Relaxed structures from a DFT study of the aqueous half-reaction [RuO2F(OH)(H2O)] + H2O + 2 e⁻ ⇌ [RuF(OH)5]²⁻

They can include metastable forms and fragments. Learned potentials proposed many of the starting structures.

A dissolved species (1 F, 5 H, 5 O and 1 Ru atoms, charge -2, triplet), relaxed in B3LYP-D4 in a continuum of water:
12
pbc="F F F"
Ru 0.058 -0.172 0.153
F -0.835 -1.35 1.489
O -1.697 -0.056 -0.825
O 1.792 -0.456 1.131
O 0.519 -1.757 -0.976
O -0.286 1.42 1.312
O 0.916 1.017 -1.146
H -2.22 0.696 -0.508
H 1.886 0.242 1.798
H -0.208 -1.916 -1.598
H -1.123 1.851 1.077
H 1.197 0.482 -1.905

A dissolved species (1 F, 5 H, 5 O and 1 Ru atoms, charge -2, triplet), relaxed in B3LYP-D4 in a continuum of water:
12
pbc="F F F"
Ru 0.089 0.196 -0.079
F -0.445 2.099 -0.331
O 0.393 0.001 -2.042
O 1.993 0.805 0.139
O 0.601 -1.681 0.152
O -0.097 0.389 1.906
O -1.839 -0.316 -0.343
H -0.433 -0.283 -2.464
H 2.421 0.795 -0.731
H 0.633 -1.869 1.103
H -1.001 0.183 2.189
H -2.314 -0.32 0.502

A dissolved species (1 F, 5 H, 5 O and 1 Ru atoms, charge -2, triplet), relaxed in B3LYP-D4 in a continuum of water:
12
pbc="F F F"
Ru 0.01 0.184 0.038
F 0.706 1.923 0.719
O -0.917 -0.077 1.807
O 0.866 0.594 -1.733
O 1.69 -0.726 0.62
O -1.667 1.072 -0.596
O -0.645 -1.543 -0.617
H -0.34 -0.546 2.429
H 1.766 0.234 -1.732
H 1.608 -1.078 1.521
H -1.531 1.381 -1.505
H -1.546 -1.417 -0.952

A dissolved species (1 F, 5 H, 5 O and 1 Ru atoms, charge -2, triplet), relaxed in B3LYP-D4 in a continuum of water:
12
pbc="F F F"
Ru 0.092 0.026 -0.032
F 1.9 0.574 -0.778
O -0.556 1.889 -0.231
O 0.878 -1.79 0.133
O 0.631 0.512 1.838
O -1.629 -0.638 0.662
O -0.586 -0.353 -1.888
H -0.961 1.976 -1.108
H 0.208 -2.4 0.476
H 1.525 0.886 1.813
H -1.633 -0.529 1.627
H 0.13 -0.153 -2.511

A dissolved species (1 F, 5 H, 5 O and 1 Ru atoms, charge -2, singlet), relaxed in B3LYP-D4 in a continuum of water:
12
pbc="F F F"
Ru -0.058 -0.285 0.179
F -0.004 -1.997 1.373
O -1.955 -0.578 -0.203
O 0.426 -1.384 -1.365
O -0.535 0.761 1.762
O 1.839 0.01 0.558
O -0.137 1.392 -0.997
H 0.463 -0.815 -2.152
H 2.153 -0.705 1.137
H -0.654 1.688 1.498
H 0.746 1.789 -1.005
H -2.284 0.126 -0.785

A dissolved species (1 F, 3 H, 4 O and 1 Ru atoms, charge -2, singlet), relaxed in B3LYP-D4 in a continuum of water:
9
pbc="F F F"
Ru -0.175 -0.352 -0.281
F -1.307 -1.943 -1.057
O 0.364 -1.457 1.171
O 0.879 1.199 0.553
O -1.718 0.761 -0.33
O 0.888 -0.325 -1.72
H 0.954 -0.938 1.747
H -1.468 1.643 0.001
H 1.582 1.411 -0.084

A dissolved species (1 F, 5 H, 5 O and 1 Ru atoms, charge -2, singlet), relaxed in B3LYP-D4 in a continuum of water:
12
pbc="F F F"
Ru -0.021 -0.134 0.149
F -0.063 -1.964 1.139
O -1.943 -0.228 -0.186
O 0.322 -1.08 -1.529
O -0.357 0.807 1.834
O 1.905 -0.054 0.494
O 0.028 1.685 -0.805
H 0.374 -2.032 -1.341
H 2.158 -0.863 0.969
H -0.411 1.763 1.671
H 0.219 1.519 -1.74
H -2.211 0.58 -0.656

A dissolved species (1 F, 5 H, 5 O and 1 Ru atoms, charge -2, singlet), relaxed in B3LYP-D4 in a continuum of water:
12
pbc="F F F"
Ru -0.049 0.028 0.199
F -0.274 1.051 1.998
O 0.161 -1.006 -1.564
O -1.826 -0.759 0.392
O -0.833 1.567 -0.73
O 0.749 -1.491 1.131
O 1.724 0.841 0.002
H 0.532 -0.404 -2.224
H -2.002 -1.331 -0.375
H -1.026 2.254 -0.071
H 0.969 -2.179 0.481
H 1.875 1.429 0.761

A dissolved species (1 F, 5 H, 5 O and 1 Ru atoms, charge -2, singlet), relaxed in B3LYP-D4 in a continuum of water:
12
pbc="F F F"
Ru 0.024 0.06 -0.197
F 0.722 0.033 -2.161
O 1.098 -1.513 0.266
O -1.075 1.631 -0.589
O -0.685 0.122 1.728
O -1.444 -1.109 -0.748
O 1.524 1.22 0.279
H 1.589 -1.804 -0.52
H -0.952 1.871 -1.522
H -0.282 -0.618 2.204
H -1.992 -1.311 0.029
H 1.474 1.418 1.229

A dissolved species (1 F, 3 H, 4 O and 1 Ru atoms, charge -2, singlet), relaxed in B3LYP-D4 in a continuum of water:
9
pbc="F F F"
Ru 0.032 -0.033 0.116
F -0.196 1.784 1.133
O 0.224 -1.772 -0.973
O -1.841 0.008 -0.225
O 1.368 0.817 -0.941
O 0.576 -0.876 1.598
H 0.554 -2.434 -0.343
H -2.209 0.787 0.23
H 1.492 1.719 -0.595

A dissolved species with 12 outer waters (1 F, 29 H, 17 O and 1 Ru atoms, charge -2, triplet), relaxed in B3LYP-D4 in a continuum of water:
48
pbc="F F F"
Ru 0.076 -0.124 0.121
F -0.412 1.712 -0.589
O 0.048 -0.842 -1.729
O 2 0.437 -0.026
O 0.53 -1.878 0.794
O 0.075 0.641 1.986
O -1.887 -0.528 0.225
H -0.723 -1.422 -1.835
H 2.364 0.404 -0.934
H 0.755 -1.825 1.744
H 0.688 1.4 2.025
H -2.262 -0.243 1.076
O 2.837 -3.048 -0.023
H 3.437 -2.43 0.44
H 1.947 -2.693 0.236
O 3.335 0.363 -2.584
H 3.051 -0.584 -2.667
H 4.283 0.325 -2.387
O 1.586 -1.113 3.43
H 2.421 -1.027 2.92
H 1.011 -0.409 3.037
O -2.388 3.041 0.758
H -2.532 2.436 1.515
H -1.681 2.593 0.248
O 3.699 -0.83 1.563
H 4.478 -0.27 1.687
H 3.087 -0.315 0.955
O -3.432 0.301 -1.813
H -2.863 -0.002 -1.053
H -2.84 0.892 -2.327
O -2.466 -3.037 -0.55
H -2.266 -2.116 -0.233
H -3.249 -2.934 -1.11
O 2.238 -2.121 -2.594
H 1.387 -1.684 -2.31
H 2.572 -2.514 -1.755
O -2.416 1.005 2.72
H -1.428 0.9 2.573
H -2.552 0.992 3.678
O -1.497 1.988 -3.001
H -1.009 1.892 -2.149
H -0.979 1.477 -3.641
O -5.467 1.737 -0.691
H -6.278 1.379 -1.08
H -4.735 1.219 -1.114
O 2.244 2.603 1.494
H 2.968 2.418 2.11
H 2.249 1.833 0.858

A dissolved species with 12 outer waters (1 F, 29 H, 17 O and 1 Ru atoms, charge -2, triplet), relaxed in B3LYP-D4 in a continuum of water:
48
pbc="F F F"
Ru 0.555 0.584 0.138
F -0.264 2.21 -0.8
O 0.8 -0.356 -1.625
O 2.333 1.459 -0.037
O 1.394 -0.981 1.007
O 0.379 1.399 1.935
O -1.273 -0.157 0.225
H 0.3 0.081 -2.346
H 2.811 1.141 -0.828
H 1.738 -0.678 1.862
H 0.007 2.296 1.876
H -1.802 0.155 0.99
O 3.344 -0.033 -2.335
H 2.393 -0.255 -2.124
H 3.862 -0.734 -1.912
O -0.243 -2.738 2.229
H -0.931 -2.928 1.56
H 0.384 -2.151 1.726
O 4.02 0.863 2.005
H 4.043 -0.103 2.07
H 3.383 1.045 1.265
O -0.844 0.692 -3.727
H -0.907 0.027 -4.428
H -1.635 0.529 -3.147
O 0.5 -2.988 -1.688
H 0.624 -1.991 -1.698
H 0.38 -3.237 -2.616
O -2.993 0.512 2.4
H -3.678 -0.173 2.397
H -2.286 0.165 3.002
O -0.742 -0.327 3.69
H -0.275 0.316 3.091
H -0.62 -1.199 3.254
O 2.63 4.001 0.776
H 3.071 3.925 1.635
H 2.546 3.063 0.452
O -0.181 4.227 0.911
H -0.307 3.534 0.218
H 0.798 4.29 0.964
O -2.851 0.281 -1.94
H -2.273 0.166 -1.14
H -3.251 -0.607 -2.068
O -1.812 -2.744 -0.195
H -1.03 -2.987 -0.747
H -1.65 -1.775 -0.023
O -3.801 -2.374 -2.033
H -3.092 -2.606 -1.377
H -3.553 -2.84 -2.846
